Relaxed crystal structures

LuGaO3 (P63cm), relaxed in r2SCANh:
{"group": "P6_3cm", "cell": {"a": 5.921, "c": 11.597}, "sites": [["Lu", "2a", 0, 0, 0], ["Lu", "4b", "1/3", "2/3", 0.0425], ["Ga", "6c", 0.3342, 0, 0.2751], ["O", "2a", 0, 0, 0.2984], ["O", "4b", "1/3", "2/3", 0.2557], ["O", "6c", 0.305, 0, 0.1123], ["O", "6c", 0.3613, 0, 0.4367]]}

LuGaO3 (Pnma), relaxed in r2SCANh:
{"group": "Pnma", "cell": {"a": 5.485, "b": 7.472, "c": 5.168}, "sites": [["Lu", "4c", 0.0708, 0.25, 0.9796], ["Ga", "4b", 0, 0, 0.5], ["O", "4c", 0.4587, 0.25, 0.116], ["O", "8d", 0.3059, 0.0589, 0.6915]]}
